Relaxed structures: Imm2 Cu2GeTe3(010) on Fm-3m MgO(100)

2 cells of Cu2GeTe3(010) on 6 of MgO(100), with [001] along [011]; the film is strained by +3.7% and +0.5% in the plane and −1.3% along its normal. The learned potential PET-MAD placed the film on the substrate, for up to three pairs of terminations. DFT then relaxed up to 6 Å on each side of the interface, with the rest of the substrate held and the rest of the film rigid, and the same atoms of each slab alone.

The interface (8 Cu, 4 Ge, 54 Mg, 54 O and 12 Te atoms), relaxed in r2SCAN+rVV10:
132
Lattice="5.9181 0 0 0 8.8772 0 0 0 44.8" pbc="T T F"
Mg 2.956 0 7.268
Mg 5.915 0 7.268
O 1.477 1.479 7.252
O 4.436 1.479 7.252
Mg 2.956 2.959 7.268
Mg 5.915 2.959 7.268
O 1.477 4.438 7.252
O 4.436 4.438 7.252
Mg 2.956 5.918 7.268
Mg 5.915 5.918 7.268
O 1.477 7.397 7.252
O 4.436 7.397 7.252
O 2.956 -0.001 9.375
O 5.915 -0.001 9.375
Mg 1.477 1.479 9.356
Mg 4.436 1.479 9.356
O 2.956 2.958 9.375
O 5.915 2.958 9.375
Mg 1.477 4.439 9.356
Mg 4.436 4.439 9.356
O 2.956 5.918 9.375
O 5.915 5.918 9.375
Mg 1.477 7.397 9.356
Mg 4.436 7.397 9.356
Mg 2.957 0 11.451
Mg 5.916 0 11.451
O 1.478 1.479 11.468
O 4.437 1.479 11.468
Mg 2.957 2.959 11.451
Mg 5.916 2.959 11.451
O 1.478 4.438 11.468
O 4.437 4.438 11.468
Mg 2.957 5.918 11.451
Mg 5.916 5.918 11.451
O 1.478 7.397 11.468
O 4.437 7.397 11.468
O 0 0 13.551
O 2.959 0 13.551
Mg 1.48 1.48 13.551
Mg 4.439 1.48 13.551
O 0 2.959 13.551
O 2.959 2.959 13.551
Mg 1.48 4.439 13.551
Mg 4.439 4.439 13.551
O 0 5.918 13.551
O 2.959 5.918 13.551
Mg 1.48 7.398 13.551
Mg 4.439 7.398 13.551
Mg 0 0 15.643
Mg 2.959 0 15.643
O 1.48 1.48 15.643
O 4.439 1.48 15.643
Mg 0 2.959 15.643
Mg 2.959 2.959 15.643
O 1.48 4.439 15.643
O 4.439 4.439 15.643
Mg 0 5.918 15.643
Mg 2.959 5.918 15.643
O 1.48 7.398 15.643
O 4.439 7.398 15.643
O 0 0 17.736
O 2.959 0 17.736
Mg 1.48 1.48 17.736
Mg 4.439 1.48 17.736
O 0 2.959 17.736
O 2.959 2.959 17.736
Mg 1.48 4.439 17.736
Mg 4.439 4.439 17.736
O 0 5.918 17.736
O 2.959 5.918 17.736
Mg 1.48 7.398 17.736
Mg 4.439 7.398 17.736
Mg 0.001 0 19.835
Mg 2.959 0 19.834
O 1.479 1.479 19.838
O 4.44 1.479 19.839
Mg 0.001 2.959 19.834
Mg 2.959 2.959 19.833
O 1.479 4.439 19.836
O 4.44 4.439 19.838
Mg 0.001 5.919 19.834
Mg 2.959 5.919 19.834
O 1.479 7.398 19.838
O 4.439 7.398 19.839
O 0.002 0 21.942
O 2.959 -0.001 21.935
Mg 1.48 1.478 21.939
Mg 4.44 1.479 21.938
O 0.004 2.959 21.937
O 2.957 2.959 21.931
Mg 1.48 4.439 21.932
Mg 4.44 4.439 21.936
O 0.003 5.918 21.939
O 2.958 5.919 21.932
Mg 1.479 7.398 21.941
Mg 4.44 7.398 21.938
Mg 2.967 -0.001 24.019
Mg 2.971 2.957 24.013
Mg 5.908 2.954 24.027
O 4.434 4.437 24.041
Mg 2.97 5.921 24.015
Mg 5.905 5.925 24.031
Mg 5.904 8.876 24.043
O 1.488 1.485 24.064
O 4.435 1.483 24.051
O 1.49 4.438 24.066
O 1.487 7.393 24.069
O 4.434 7.395 24.057
Te 0.76 4.683 26.983
Te 0.77 0.263 27.059
Cu 1.825 6.903 27.497
Cu 1.823 2.482 27.561
Ge 5.322 0.243 29.249
Te 3.73 2.488 29.177
Ge 5.367 4.706 29.225
Te 3.704 6.899 29.158
Cu 2.221 2.476 31.261
Cu 2.223 6.913 31.261
Te 0.906 0.255 31.384
Te 0.907 4.695 31.39
Te 3.858 2.475 33.247
Te 3.858 6.913 33.247
Cu 5.173 0.254 33.346
Cu 5.173 4.693 33.346
Te 0.807 0.256 35.4
Ge 2.385 2.476 35.407
Te 0.807 4.694 35.4
Ge 2.385 6.914 35.407
Cu 4.732 0.25 36.929
Cu 4.732 4.688 36.929
Te 3.721 2.472 37.604
Te 3.721 6.91 37.604

The strained slab of Imm2 Cu2GeTe3(010) alone (8 Cu, 4 Ge and 12 Te atoms), relaxed in r2SCAN+rVV10:
24
Lattice="5.9181 0 0 0 8.8772 0 0 0 24" pbc="T T F"
Te 0.762 0.254 6.715
Te 0.762 4.693 6.715
Cu 1.768 2.474 7.338
Cu 1.768 6.912 7.338
Ge 5.338 0.256 8.914
Te 3.717 2.475 8.895
Ge 5.338 4.694 8.915
Te 3.717 6.913 8.895
Cu 2.205 2.475 10.975
Cu 2.205 6.914 10.975
Te 0.895 0.256 11.079
Te 0.896 4.695 11.079
Cu 5.162 0.255 13.05
Te 3.847 2.475 12.95
Cu 5.162 4.694 13.05
Te 3.847 6.914 12.95
Te 0.797 0.256 15.104
Ge 2.374 2.476 15.111
Te 0.797 4.695 15.104
Ge 2.374 6.915 15.111
Cu 4.722 0.25 16.632
Cu 4.722 4.689 16.632
Te 3.71 2.472 17.307
Te 3.71 6.911 17.307
